Relaxed structures from a DFT study of bis(hexafluoroacetylacetonato)copper adsorbed on bare Cu(111)

They can include metastable forms and reference structures, such as a clean host or a free molecule. Learned potentials proposed many of the starting structures, and made any amorphous part.

The free adsorbate (C10CuF12H2O4, net moment 1 μB), relaxed in r2SCAN+rVV10:
29
C10CuF12H2O4
Cu 0.001 0.003 0.004
F -4.074 0.666 1.967
C -4.112 0.522 0.639
F -5.035 1.363 0.156
F -4.504 -0.727 0.363
C -2.719 0.778 0.041
O -1.84 -0.001 0.497
C -2.558 1.789 -0.901
C -1.308 2.04 -1.458
C -1.16 3.162 -2.498
F -0.293 4.081 -2.059
F -0.694 2.662 -3.648
F -2.322 3.776 -2.754
O -0.221 1.449 -1.218
H -3.406 2.38 -1.202
F 0.279 -4.093 2.016
C 1.152 -3.188 2.469
F 2.311 -3.814 2.711
F 0.693 -2.705 3.628
C 1.305 -2.048 1.449
O 0.22 -1.452 1.215
C 2.558 -1.788 0.902
C 2.722 -0.764 -0.025
C 4.118 -0.499 -0.613
F 5.046 -1.327 -0.116
F 4.497 0.755 -0.345
F 4.092 -0.655 -1.941
O 1.845 0.018 -0.479
H 3.406 -2.383 1.199

A slab (C10Cu109F12H2O4), relaxed in r2SCAN+rVV10 with the first 54 atoms held:
137
Lattice="13.0813 0 0 -6.5407 11.3288 0 0 0 30" pbc="T T F"
Cu 2.907 0 5
Cu 7.267 0 5
Cu 11.628 0 5
Cu 0.727 1.259 5
Cu 5.087 1.259 5
Cu 9.448 1.259 5
Cu -1.454 2.518 5
Cu 2.907 2.518 5
Cu 7.267 2.518 5
Cu 0.727 3.776 5
Cu 5.087 3.776 5
Cu 9.448 3.776 5
Cu -1.454 5.035 5
Cu 2.907 5.035 5
Cu 7.267 5.035 5
Cu -3.634 6.294 5
Cu 0.727 6.294 5
Cu 5.087 6.294 5
Cu -1.454 7.553 5
Cu 2.907 7.553 5
Cu 7.267 7.553 5
Cu -3.634 8.811 5
Cu 0.727 8.811 5
Cu 5.087 8.811 5
Cu -5.814 10.07 5
Cu -1.454 10.07 5
Cu 2.907 10.07 5
Cu 1.454 0 7.056
Cu 5.814 0 7.056
Cu 10.174 0 7.056
Cu -0.727 1.259 7.056
Cu 3.634 1.259 7.056
Cu 7.994 1.259 7.056
Cu 1.454 2.518 7.056
Cu 5.814 2.518 7.056
Cu 10.174 2.518 7.056
Cu -0.727 3.776 7.056
Cu 3.634 3.776 7.056
Cu 7.994 3.776 7.056
Cu -2.907 5.035 7.056
Cu 1.454 5.035 7.056
Cu 5.814 5.035 7.056
Cu -0.727 6.294 7.056
Cu 3.634 6.294 7.056
Cu 7.994 6.294 7.056
Cu -2.907 7.553 7.056
Cu 1.454 7.553 7.056
Cu 5.814 7.553 7.056
Cu -5.087 8.811 7.056
Cu -0.727 8.811 7.056
Cu 3.634 8.811 7.056
Cu -2.907 10.07 7.056
Cu 1.454 10.07 7.056
Cu 5.814 10.07 7.056
Cu 6.526 1.24 9.095
Cu 2.168 1.253 9.093
Cu 10.899 1.264 9.132
Cu -0.026 2.512 9.133
Cu 4.352 2.506 9.094
Cu 8.703 2.493 9.078
Cu 2.178 3.765 9.094
Cu 6.535 3.765 9.104
Cu 10.896 3.754 9.086
Cu 0.009 5.024 9.073
Cu 4.355 5.023 9.096
Cu 8.708 5.025 9.075
Cu -2.188 6.305 9.107
Cu 2.182 6.283 9.091
Cu 6.536 6.279 9.101
Cu -0.025 7.537 9.129
Cu 4.358 7.539 9.096
Cu 8.712 7.533 9.1
Cu -2.182 8.793 9.142
Cu 2.175 8.794 9.092
Cu 6.534 8.799 9.096
Cu -4.368 10.06 9.091
Cu -0.017 10.052 9.113
Cu 4.358 10.059 9.094
Cu -2.184 11.299 9.123
Cu 2.175 11.307 9.089
Cu 6.534 11.32 9.099
Cu -1.414 5.024 11.043
Cu 0.711 1.245 11.14
Cu 9.418 1.227 11.122
Cu 5.067 1.263 11.131
Cu 2.895 2.503 11.134
Cu 7.24 2.491 11.129
Cu 9.391 3.73 11.057
Cu 0.745 3.766 11.129
Cu 5.073 3.763 11.139
Cu 2.911 5.017 11.14
Cu 0.752 6.268 11.123
Cu 5.08 6.275 11.138
Cu 9.422 6.251 11.147
Cu 2.916 7.529 11.14
Cu 7.244 7.528 11.14
Cu -3.7 8.789 11.11
Cu 0.769 8.784 11.115
Cu 5.08 8.789 11.133
Cu 2.906 10.048 11.128
Cu 7.242 10.054 11.136
Cu -3.674 11.321 11.125
Cu 0.728 11.321 11.124
Cu 5.073 11.309 11.129
Cu 7.25 5.015 11.153
Cu -1.476 10.098 11.188
Cu 11.605 2.527 11.271
Cu -1.474 7.495 11.252
O -1.295 9.006 12.906
Cu 10.323 4.756 12.986
O 11.332 2.973 13.473
O -1.865 6.384 13.783
F 4.673 11.125 14
F 4.733 0.15 14.078
O 8.77 4.303 14.124
F 0.307 10.99 14.082
F -0.133 1.082 14.213
C -1.224 9.189 14.166
C 10.81 2.132 14.264
F 6.34 2.787 14.331
C 11.686 0.911 14.609
C -0.895 10.629 14.579
C 8.629 3.205 14.707
C 9.546 2.152 14.842
C -1.753 6.909 14.907
C -1.409 8.25 15.162
C 7.229 3.022 15.322
H 9.264 1.313 15.461
F 11.69 0.668 15.925
F -1.768 4.745 15.882
F -0.856 10.801 15.9
F 6.84 4.122 15.965
C -2.066 6.026 16.132
F 7.158 1.991 16.176
H -1.311 8.568 16.188
F -3.375 6.096 16.42
F -1.384 6.404 17.221

A slab (C10Cu109F12H2O4), relaxed in r2SCAN+rVV10 with the first 54 atoms held:
137
Lattice="13.0813 0 0 -6.5407 11.3288 0 0 0 30" pbc="T T F"
Cu 2.907 0 5
Cu 7.267 0 5
Cu 11.628 0 5
Cu 0.727 1.259 5
Cu 5.087 1.259 5
Cu 9.448 1.259 5
Cu -1.454 2.518 5
Cu 2.907 2.518 5
Cu 7.267 2.518 5
Cu 0.727 3.776 5
Cu 5.087 3.776 5
Cu 9.448 3.776 5
Cu -1.454 5.035 5
Cu 2.907 5.035 5
Cu 7.267 5.035 5
Cu -3.634 6.294 5
Cu 0.727 6.294 5
Cu 5.087 6.294 5
Cu -1.454 7.553 5
Cu 2.907 7.553 5
Cu 7.267 7.553 5
Cu -3.634 8.811 5
Cu 0.727 8.811 5
Cu 5.087 8.811 5
Cu -5.814 10.07 5
Cu -1.454 10.07 5
Cu 2.907 10.07 5
Cu 1.454 0 7.056
Cu 5.814 0 7.056
Cu 10.174 0 7.056
Cu -0.727 1.259 7.056
Cu 3.634 1.259 7.056
Cu 7.994 1.259 7.056
Cu 1.454 2.518 7.056
Cu 5.814 2.518 7.056
Cu 10.174 2.518 7.056
Cu -0.727 3.776 7.056
Cu 3.634 3.776 7.056
Cu 7.994 3.776 7.056
Cu -2.907 5.035 7.056
Cu 1.454 5.035 7.056
Cu 5.814 5.035 7.056
Cu -0.727 6.294 7.056
Cu 3.634 6.294 7.056
Cu 7.994 6.294 7.056
Cu -2.907 7.553 7.056
Cu 1.454 7.553 7.056
Cu 5.814 7.553 7.056
Cu -5.087 8.811 7.056
Cu -0.727 8.811 7.056
Cu 3.634 8.811 7.056
Cu -2.907 10.07 7.056
Cu 1.454 10.07 7.056
Cu 5.814 10.07 7.056
Cu 0.002 0.001 9.096
Cu 2.158 1.244 9.135
Cu 6.533 1.246 9.097
Cu 10.885 1.257 9.104
Cu -0.01 2.488 9.144
Cu 4.351 2.503 9.1
Cu 8.715 2.503 9.115
Cu 2.174 3.761 9.097
Cu 6.53 3.768 9.096
Cu 10.897 3.761 9.108
Cu -0.007 5.021 9.095
Cu 4.351 5.019 9.097
Cu 8.707 5.032 9.09
Cu -2.19 6.285 9.095
Cu 2.17 6.276 9.098
Cu 6.528 6.29 9.107
Cu -0.008 7.536 9.1
Cu 4.348 7.536 9.095
Cu 8.707 7.547 9.106
Cu -2.181 8.798 9.096
Cu 2.171 8.796 9.102
Cu 6.531 8.792 9.075
Cu 4.343 10.05 9.071
Cu -4.352 10.058 9.081
Cu -0.003 10.056 9.096
Cu -2.181 11.318 9.096
Cu 2.184 11.327 9.131
Cu 5.062 11.272 11.041
Cu 5.075 1.241 11.139
Cu 2.904 2.504 11.144
Cu 7.228 2.512 11.131
Cu 0.732 3.779 11.135
Cu 5.068 3.761 11.141
Cu 9.406 3.812 11.108
Cu -1.46 5.043 11.132
Cu 2.897 5.018 11.142
Cu 7.24 5.028 11.139
Cu 0.72 6.279 11.142
Cu 5.065 6.27 11.135
Cu 9.437 6.292 11.138
Cu -1.458 7.537 11.14
Cu 2.894 7.522 11.14
Cu -3.621 8.787 11.134
Cu 0.717 8.787 11.14
Cu 5.075 8.771 11.121
Cu -5.773 10.015 11.066
Cu -1.454 10.048 11.139
Cu 2.892 10.029 11.146
Cu -3.614 11.297 11.131
Cu 0.7 11.306 11.138
Cu 9.381 1.241 11.191
Cu -1.443 2.545 11.155
Cu 7.255 7.535 11.161
Cu 0.73 1.222 11.262
O 10.671 1.678 12.79
Cu 5.894 10.168 12.982
O 0.263 0.807 13.291
C 10.743 1.938 14.033
O 6.635 8.686 14.071
O 4.227 10.306 14.081
F 9.074 3.582 14.226
F 7.209 6.057 14.203
F 1.56 9.745 14.245
C 0.05 1.496 14.336
F 8.435 1.512 14.289
F 2.138 2.57 14.427
C 9.41 2.347 14.664
C 5.867 7.939 14.728
C 3.832 9.316 14.75
C 11.904 1.973 14.796
C 1.318 1.78 15.15
C 4.525 8.146 15.069
C 6.547 6.647 15.215
C 2.394 9.48 15.268
F 1.975 0.645 15.411
H 4.016 7.385 15.638
F 5.681 5.75 15.707
H -1.233 2.376 15.796
F 1.928 8.397 15.9
F 9.453 2.382 15.995
F 2.332 10.515 16.119
F 7.439 6.928 16.174
F 1.072 2.399 16.31

A slab (C10Cu109F12H2O4), relaxed in r2SCAN+rVV10 with the first 54 atoms held:
137
Lattice="13.0813 0 0 -6.5407 11.3288 0 0 0 30" pbc="T T F"
Cu 2.907 0 5
Cu 7.267 0 5
Cu 11.628 0 5
Cu 0.727 1.259 5
Cu 5.087 1.259 5
Cu 9.448 1.259 5
Cu -1.454 2.518 5
Cu 2.907 2.518 5
Cu 7.267 2.518 5
Cu 0.727 3.776 5
Cu 5.087 3.776 5
Cu 9.448 3.776 5
Cu -1.454 5.035 5
Cu 2.907 5.035 5
Cu 7.267 5.035 5
Cu -3.634 6.294 5
Cu 0.727 6.294 5
Cu 5.087 6.294 5
Cu -1.454 7.553 5
Cu 2.907 7.553 5
Cu 7.267 7.553 5
Cu -3.634 8.811 5
Cu 0.727 8.811 5
Cu 5.087 8.811 5
Cu -5.814 10.07 5
Cu -1.454 10.07 5
Cu 2.907 10.07 5
Cu 1.454 0 7.056
Cu 5.814 0 7.056
Cu 10.174 0 7.056
Cu -0.727 1.259 7.056
Cu 3.634 1.259 7.056
Cu 7.994 1.259 7.056
Cu 1.454 2.518 7.056
Cu 5.814 2.518 7.056
Cu 10.174 2.518 7.056
Cu -0.727 3.776 7.056
Cu 3.634 3.776 7.056
Cu 7.994 3.776 7.056
Cu -2.907 5.035 7.056
Cu 1.454 5.035 7.056
Cu 5.814 5.035 7.056
Cu -0.727 6.294 7.056
Cu 3.634 6.294 7.056
Cu 7.994 6.294 7.056
Cu -2.907 7.553 7.056
Cu 1.454 7.553 7.056
Cu 5.814 7.553 7.056
Cu -5.087 8.811 7.056
Cu -0.727 8.811 7.056
Cu 3.634 8.811 7.056
Cu -2.907 10.07 7.056
Cu 1.454 10.07 7.056
Cu 5.814 10.07 7.056
Cu 8.72 0.008 9.12
Cu 2.179 1.244 9.087
Cu 6.533 1.248 9.095
Cu -0.003 2.501 9.081
Cu 4.354 2.506 9.094
Cu 8.721 2.499 9.125
Cu 2.168 3.762 9.101
Cu 6.534 3.768 9.091
Cu 10.891 3.76 9.085
Cu -0.008 5.021 9.098
Cu 4.352 5.023 9.095
Cu 8.712 5.025 9.103
Cu -2.189 6.277 9.098
Cu 2.173 6.278 9.096
Cu 6.531 6.286 9.094
Cu -0.007 7.534 9.094
Cu 4.351 7.54 9.091
Cu 8.717 7.538 9.102
Cu -2.189 8.804 9.09
Cu 2.172 8.796 9.085
Cu 6.536 8.801 9.098
Cu -4.369 10.061 9.094
Cu -0.003 10.057 9.095
Cu 4.366 10.067 9.115
Cu -2.184 11.317 9.094
Cu 6.513 11.315 9.129
Cu 10.886 1.22 9.159
Cu 0.742 1.238 11.1
Cu 5.066 1.243 11.136
Cu -1.429 2.501 11.086
Cu 2.899 2.501 11.13
Cu 7.219 2.519 11.119
Cu 0.723 3.759 11.145
Cu 5.06 3.76 11.13
Cu 9.438 3.789 11.14
Cu -1.456 5.023 11.133
Cu 2.891 5.016 11.136
Cu 7.244 5.024 11.119
Cu 0.721 6.279 11.132
Cu 5.069 6.268 11.131
Cu -1.462 7.545 11.105
Cu 2.897 7.526 11.129
Cu 7.259 7.53 11.138
Cu -3.636 8.797 11.134
Cu 0.715 8.793 11.124
Cu 5.087 8.759 11.122
Cu 2.895 10.027 11.079
Cu 7.283 10.032 11.135
Cu -1.467 10.053 11.134
Cu -3.635 11.309 11.127
Cu 0.691 11.312 11.121
Cu 9.413 1.29 11.24
Cu 9.439 6.301 11.155
Cu 5.108 11.257 11.298
Cu 10.956 3.647 13.075
O 9.269 0.999 13.287
C 4.81 11.188 13.61
C 9.933 0.015 13.666
C 12.207 0.956 13.926
O -1.117 2.173 13.941
O 9.24 4.263 13.92
O -1.107 5.237 13.921
H 5.191 10.216 13.9
F 6.724 5.019 13.997
F 1.451 1.448 14.09
F 0.418 7.357 14.124
F 1.322 10.223 14.058
F -5.622 10.675 14.124
C 9.053 5.465 14.23
C -1.707 6.284 14.242
F 3.117 9.005 14.164
C -3.093 6.503 14.322
F 7.283 7.087 14.335
F -1.315 8.652 14.286
C 2.611 10.229 14.403
C 0.517 0.58 14.49
C 7.604 5.81 14.628
H -3.443 7.486 14.602
C -0.802 7.463 14.662
F 2.687 10.449 15.723
F 0.471 0.608 15.828
F 7.433 5.643 15.945
F -0.663 7.488 15.995

A slab (C10Cu109F12H2O4), relaxed in r2SCAN+rVV10 with the first 54 atoms held:
137
Lattice="13.0813 0 0 -6.5407 11.3288 0 0 0 30" pbc="T T F"
Cu 2.907 0 5
Cu 7.267 0 5
Cu 11.628 0 5
Cu 0.727 1.259 5
Cu 5.087 1.259 5
Cu 9.448 1.259 5
Cu -1.454 2.518 5
Cu 2.907 2.518 5
Cu 7.267 2.518 5
Cu 0.727 3.776 5
Cu 5.087 3.776 5
Cu 9.448 3.776 5
Cu -1.454 5.035 5
Cu 2.907 5.035 5
Cu 7.267 5.035 5
Cu -3.634 6.294 5
Cu 0.727 6.294 5
Cu 5.087 6.294 5
Cu -1.454 7.553 5
Cu 2.907 7.553 5
Cu 7.267 7.553 5
Cu -3.634 8.811 5
Cu 0.727 8.811 5
Cu 5.087 8.811 5
Cu -5.814 10.07 5
Cu -1.454 10.07 5
Cu 2.907 10.07 5
Cu 1.454 0 7.056
Cu 5.814 0 7.056
Cu 10.174 0 7.056
Cu -0.727 1.259 7.056
Cu 3.634 1.259 7.056
Cu 7.994 1.259 7.056
Cu 1.454 2.518 7.056
Cu 5.814 2.518 7.056
Cu 10.174 2.518 7.056
Cu -0.727 3.776 7.056
Cu 3.634 3.776 7.056
Cu 7.994 3.776 7.056
Cu -2.907 5.035 7.056
Cu 1.454 5.035 7.056
Cu 5.814 5.035 7.056
Cu -0.727 6.294 7.056
Cu 3.634 6.294 7.056
Cu 7.994 6.294 7.056
Cu -2.907 7.553 7.056
Cu 1.454 7.553 7.056
Cu 5.814 7.553 7.056
Cu -5.087 8.811 7.056
Cu -0.727 8.811 7.056
Cu 3.634 8.811 7.056
Cu -2.907 10.07 7.056
Cu 1.454 10.07 7.056
Cu 5.814 10.07 7.056
Cu 2.171 1.247 9.099
Cu 6.527 1.252 9.091
Cu 10.892 1.251 9.094
Cu -0.009 2.499 9.098
Cu 4.35 2.509 9.097
Cu 8.709 2.507 9.096
Cu 2.171 3.765 9.093
Cu 6.53 3.768 9.104
Cu 10.89 3.761 9.095
Cu -0.007 5.017 9.089
Cu 4.356 5.025 9.105
Cu 8.708 5.024 9.103
Cu -2.178 6.275 9.09
Cu 2.182 6.293 9.124
Cu 6.528 6.275 9.078
Cu -4.351 7.536 9.077
Cu 0.002 7.548 9.113
Cu 4.336 7.532 9.105
Cu -2.182 8.803 9.091
Cu 2.176 8.79 9.139
Cu 6.543 8.808 9.089
Cu 0.004 10.045 9.123
Cu -4.385 10.054 9.133
Cu 4.347 10.067 9.078
Cu -2.19 11.319 9.093
Cu 2.165 11.324 9.091
Cu 6.538 11.298 9.132
Cu 7.249 0.017 11.126
Cu 11.604 0.008 11.131
Cu 0.715 1.243 11.139
Cu 5.073 1.252 11.131
Cu 9.43 1.265 11.14
Cu 2.897 2.5 11.133
Cu 7.251 2.511 11.139
Cu 11.615 2.503 11.137
Cu 0.718 3.745 11.139
Cu 5.076 3.759 11.142
Cu 9.435 3.758 11.137
Cu -1.464 5.002 11.132
Cu 2.906 5 11.136
Cu 0.704 6.228 11.106
Cu 9.454 6.261 11.125
Cu -1.48 7.523 11.12
Cu 7.308 7.51 11.051
Cu -3.624 8.782 11.123
Cu 5.05 8.824 11.053
Cu -1.481 10.067 11.126
Cu 2.904 10.111 11.107
Cu -3.646 11.313 11.131
Cu 7.257 5.016 11.152
Cu 5.1 6.278 11.161
Cu 2.926 7.518 11.236
Cu 0.676 8.822 11.19
Cu 7.239 10.029 11.273
O 1.548 8.255 12.927
Cu 5.989 7.78 12.998
O 6.981 9.585 13.485
O 4.16 7.897 13.808
F -0.92 7.36 13.959
F -3.327 11.172 13.982
O 7.272 6.703 14.067
F -0.618 9.499 14.146
F 1.204 0.632 14.204
C 1.31 8.126 14.17
F 9.802 5.415 14.255
C -5.091 9.589 14.25
C -0.163 8.303 14.56
C -4.521 10.98 14.595
C 8.274 7.168 14.651
C -4.415 8.507 14.802
C 3.607 7.733 14.915
C 2.229 7.844 15.166
C 9.182 6.08 15.254
H -3.547 8.716 15.412
F 8.465 5.194 15.947
F 4.984 6.117 15.939
F -0.379 8.217 15.873
F -4.311 11.11 15.911
F -2.949 6.57 16.062
C 4.535 7.371 16.088
F 5.601 8.19 16.104
H 1.875 7.73 16.178
F 3.935 7.458 17.28

The free adsorbate (C10CuF12H2O4, net moment 1 μB), relaxed in r2SCAN+rVV10:
29
C10CuF12H2O4
Cu 0.403 0.518 -0.318
F 3.439 3.712 0.659
C 3.743 2.946 -0.394
F 5.058 2.708 -0.373
F 3.458 3.627 -1.507
C 2.918 1.65 -0.348
O 1.672 1.861 -0.379
C 3.571 0.424 -0.28
C 2.858 -0.772 -0.242
C 3.627 -2.105 -0.173
F 3.275 -2.773 0.928
F 3.328 -2.855 -1.237
F 4.951 -1.922 -0.148
O 1.608 -0.933 -0.257
H 4.647 0.399 -0.26
F -6.375 0.272 -1.787
C -5.748 -0.226 -0.732
F -5.979 -1.554 -0.688
F -6.296 0.31 0.379
C -4.222 0.061 -0.772
O -3.76 0.66 -1.718
C -3.508 -0.454 0.375
C -2.151 -0.388 0.481
C -1.463 -0.964 1.716
F -0.778 -2.073 1.394
F -2.298 -1.263 2.707
F -0.557 -0.073 2.194
O -1.352 0.118 -0.395
H -4.068 -0.912 1.177

A slab (C10Cu109F12H2O4), relaxed in rev-vdW-DF2 with the first 54 atoms held:
137
Lattice="13.2553 0 0 -6.6277 11.4794 0 0 0 30.399" pbc="T T F"
Cu 2.946 0 5.066
Cu 7.364 0 5.066
Cu 11.783 0 5.066
Cu 0.737 1.276 5.066
Cu 5.155 1.276 5.066
Cu 9.574 1.276 5.066
Cu -1.473 2.551 5.066
Cu 2.946 2.551 5.066
Cu 7.364 2.551 5.066
Cu 0.737 3.826 5.066
Cu 5.155 3.826 5.066
Cu 9.574 3.826 5.066
Cu -1.473 5.102 5.066
Cu 2.946 5.102 5.066
Cu 7.364 5.102 5.066
Cu -3.682 6.378 5.066
Cu 0.737 6.378 5.066
Cu 5.155 6.378 5.066
Cu -1.473 7.654 5.066
Cu 2.946 7.654 5.066
Cu 7.364 7.654 5.066
Cu -3.682 8.928 5.066
Cu 0.737 8.928 5.066
Cu 5.155 8.928 5.066
Cu -5.891 10.204 5.066
Cu -1.473 10.204 5.066
Cu 2.946 10.204 5.066
Cu 1.473 0 7.15
Cu 5.891 0 7.15
Cu 10.309 0 7.15
Cu -0.737 1.276 7.15
Cu 3.682 1.276 7.15
Cu 8.1 1.276 7.15
Cu 1.473 2.551 7.15
Cu 5.891 2.551 7.15
Cu 10.309 2.551 7.15
Cu -0.737 3.826 7.15
Cu 3.682 3.826 7.15
Cu 8.1 3.826 7.15
Cu -2.946 5.102 7.15
Cu 1.473 5.102 7.15
Cu 5.891 5.102 7.15
Cu -0.737 6.378 7.15
Cu 3.682 6.378 7.15
Cu 8.1 6.378 7.15
Cu -2.946 7.654 7.15
Cu 1.473 7.654 7.15
Cu 5.891 7.654 7.15
Cu -5.155 8.928 7.15
Cu -0.737 8.928 7.15
Cu 3.682 8.928 7.15
Cu -2.946 10.204 7.15
Cu 1.473 10.204 7.15
Cu 5.891 10.204 7.15
Cu 2.198 1.259 9.218
Cu 6.612 1.262 9.212
Cu 11.033 1.262 9.215
Cu -0.012 2.53 9.217
Cu 4.405 2.536 9.217
Cu 8.822 2.535 9.216
Cu 2.197 3.81 9.213
Cu 6.614 3.815 9.226
Cu 11.032 3.805 9.215
Cu -0.009 5.08 9.206
Cu 4.41 5.085 9.22
Cu 8.82 5.086 9.222
Cu -2.212 6.355 9.207
Cu 2.21 6.373 9.243
Cu 6.615 6.356 9.203
Cu 0 7.646 9.233
Cu 4.393 7.632 9.23
Cu 8.837 7.634 9.203
Cu -2.215 8.915 9.211
Cu 6.623 8.916 9.2
Cu -4.436 10.185 9.232
Cu 0.002 10.172 9.246
Cu 4.406 10.192 9.204
Cu -2.22 11.465 9.213
Cu 2.193 11.467 9.212
Cu 6.618 11.455 9.232
Cu 2.2 8.902 9.264
Cu 0.711 6.306 11.249
Cu 7.387 7.622 11.222
Cu 5.133 8.931 11.23
Cu 7.344 0.006 11.276
Cu 0.72 1.249 11.289
Cu 5.133 1.256 11.285
Cu 9.554 1.271 11.291
Cu 2.928 2.521 11.288
Cu 7.343 2.535 11.29
Cu 11.766 2.529 11.288
Cu 0.721 3.787 11.289
Cu 5.136 3.795 11.291
Cu 9.556 3.801 11.284
Cu -1.489 5.064 11.278
Cu 2.934 5.056 11.284
Cu 7.349 5.078 11.306
Cu 5.155 6.337 11.291
Cu 9.57 6.344 11.268
Cu -1.508 7.617 11.263
Cu -3.687 8.9 11.278
Cu -1.509 10.194 11.276
Cu 2.948 10.233 11.258
Cu 7.341 10.169 11.331
Cu -3.704 11.455 11.285
Cu 5.139 11.476 11.285
Cu 2.963 7.611 11.384
Cu 0.678 8.927 11.352
O 1.508 8.416 13.137
Cu 5.997 7.742 13.208
O 4.092 7.706 13.936
O 6.883 9.447 13.937
O 7.282 6.51 14.157
F -1.031 7.449 14.174
F 9.838 5.211 14.377
C 1.248 8.129 14.354
F -0.637 9.588 14.422
F -3.501 10.945 14.448
C -5.319 9.394 14.636
F 1.122 0.308 14.669
C 8.264 6.941 14.825
C -0.215 8.355 14.788
C 3.514 7.435 15.021
C -4.718 10.765 15.041
C -4.612 8.268 15.082
C 2.144 7.628 15.293
C 9.157 5.813 15.394
H -3.727 8.436 15.692
F 4.857 5.625 15.76
F 8.409 4.87 15.996
C 4.399 6.838 16.14
F -0.405 8.23 16.114
F -3.183 6.253 16.285
H 1.776 7.4 16.289
F 5.47 7.637 16.368
F -4.526 10.842 16.377
F 3.746 6.686 17.312

A slab (C10Cu109F12H2O4), relaxed in vdW-DF2 with the first 54 atoms held:
137
Lattice="13.7917 0 0 -6.8958 11.9439 0 0 0 31.629" pbc="T T F"
Cu 3.065 0 5.271
Cu 7.662 0 5.271
Cu 12.259 0 5.271
Cu 0.766 1.327 5.271
Cu 5.363 1.327 5.271
Cu 9.961 1.327 5.271
Cu -1.533 2.655 5.271
Cu 3.065 2.655 5.271
Cu 7.662 2.655 5.271
Cu 0.767 3.981 5.271
Cu 5.363 3.981 5.271
Cu 9.961 3.981 5.271
Cu -1.533 5.308 5.271
Cu 3.065 5.308 5.271
Cu 7.662 5.308 5.271
Cu -3.831 6.636 5.271
Cu 0.766 6.636 5.271
Cu 5.363 6.636 5.271
Cu -1.533 7.963 5.271
Cu 3.065 7.963 5.271
Cu 7.662 7.963 5.271
Cu -3.831 9.289 5.271
Cu 0.767 9.289 5.271
Cu 5.363 9.289 5.271
Cu -6.13 10.617 5.271
Cu -1.533 10.617 5.271
Cu 3.065 10.617 5.271
Cu 1.533 0 7.439
Cu 6.13 0 7.439
Cu 10.726 0 7.439
Cu -0.766 1.327 7.439
Cu 3.831 1.327 7.439
Cu 8.428 1.327 7.439
Cu 1.533 2.655 7.439
Cu 6.13 2.655 7.439
Cu 10.726 2.655 7.439
Cu -0.766 3.981 7.439
Cu 3.831 3.981 7.439
Cu 8.428 3.981 7.439
Cu -3.065 5.308 7.439
Cu 1.533 5.308 7.439
Cu 6.13 5.308 7.439
Cu -0.767 6.636 7.439
Cu 3.831 6.636 7.439
Cu 8.428 6.636 7.439
Cu -3.065 7.963 7.439
Cu 1.533 7.963 7.439
Cu 6.13 7.963 7.439
Cu -5.363 9.289 7.439
Cu -0.767 9.289 7.439
Cu 3.831 9.289 7.439
Cu -3.065 10.617 7.439
Cu 1.533 10.617 7.439
Cu 6.13 10.617 7.439
Cu 2.281 1.302 9.587
Cu 6.875 1.304 9.582
Cu 11.474 1.303 9.587
Cu -0.019 2.625 9.587
Cu 4.577 2.624 9.586
Cu 9.174 2.629 9.589
Cu 2.277 3.952 9.582
Cu 6.876 3.961 9.601
Cu 11.472 3.952 9.587
Cu -0.018 5.276 9.571
Cu 4.578 5.276 9.576
Cu 9.17 5.284 9.597
Cu -2.307 6.604 9.575
Cu 2.294 6.624 9.611
Cu 6.88 6.606 9.572
Cu 4.57 7.946 9.597
Cu 9.183 7.937 9.579
Cu -0.002 7.95 9.616
Cu -2.307 9.266 9.58
Cu 2.281 9.257 9.648
Cu 6.884 9.269 9.572
Cu -4.612 10.591 9.592
Cu 0.001 10.572 9.625
Cu 4.587 10.589 9.585
Cu -2.313 11.92 9.582
Cu 2.278 11.921 9.582
Cu 6.879 11.917 9.591
Cu 7.639 0 11.736
Cu 5.326 3.921 11.746
Cu 9.935 3.947 11.748
Cu 3.031 5.237 11.741
Cu -1.56 5.26 11.743
Cu 0.73 6.538 11.7
Cu 5.326 6.555 11.696
Cu 9.947 6.596 11.728
Cu -1.582 7.91 11.726
Cu 7.668 7.933 11.696
Cu -3.844 9.254 11.73
Cu 5.361 9.28 11.743
Cu -1.581 10.598 11.737
Cu 3.082 10.646 11.71
Cu -3.858 11.913 11.747
Cu 0.742 1.292 11.752
Cu 5.335 1.29 11.752
Cu 9.937 1.313 11.755
Cu 3.036 2.607 11.753
Cu 7.633 2.623 11.755
Cu 12.234 2.62 11.751
Cu 0.737 3.925 11.752
Cu 7.633 5.265 11.768
Cu 3.082 7.896 11.81
Cu 0.683 9.282 11.83
Cu 7.648 10.592 11.751
Cu 5.354 11.929 11.752
Cu 6.151 7.812 13.73
O 1.546 8.878 13.715
O 7.172 6.098 14.498
O 4.142 7.912 14.464
F -1.034 7.89 14.783
O 7.421 9.073 14.78
F 10.014 4.637 14.875
C 1.289 8.536 14.919
F -3.844 10.444 14.862
F -0.589 10.047 15.025
C 8.196 6.195 15.239
F 8.042 3.778 15.389
C 8.43 8.668 15.434
C -0.171 8.795 15.389
C 3.525 7.645 15.536
C 8.86 4.837 15.627
C 8.844 7.352 15.71
C 2.172 7.937 15.825
C -4.458 9.83 15.944
F 4.615 5.612 16.195
H -4.067 7.219 16.319
C 4.342 6.888 16.626
F -5.188 10.783 16.588
F -0.346 8.672 16.735
H 1.8 7.688 16.805
F -3.459 9.426 16.788
F 9.233 4.798 16.943
F 5.544 7.511 16.855
F 3.698 6.788 17.828

The free adsorbate (C10CuF12H2O4, net moment 1 μB), relaxed in rev-vdW-DF2:
29
C10CuF12H2O4
Cu 0 0.001 0.001
F -4.132 0.67 1.95
C -4.15 0.513 0.611
F -5.08 1.352 0.105
F -4.536 -0.75 0.337
C -2.743 0.775 0.028
O -1.864 -0.011 0.491
C -2.574 1.799 -0.908
C -1.318 2.063 -1.459
C -1.173 3.208 -2.488
F -0.303 4.132 -2.032
F -0.703 2.723 -3.656
F -2.348 3.827 -2.736
O -0.222 1.471 -1.225
H -3.428 2.395 -1.21
F 0.288 -4.106 2.079
C 1.179 -3.19 2.509
F 2.35 -3.822 2.741
F 0.738 -2.687 3.68
C 1.32 -2.057 1.467
O 0.224 -1.465 1.232
C 2.573 -1.799 0.907
C 2.741 -0.781 -0.035
C 4.144 -0.532 -0.633
F 5.072 -1.38 -0.138
F 4.545 0.727 -0.362
F 4.11 -0.687 -1.972
O 1.862 0.008 -0.495
H 3.427 -2.397 1.208
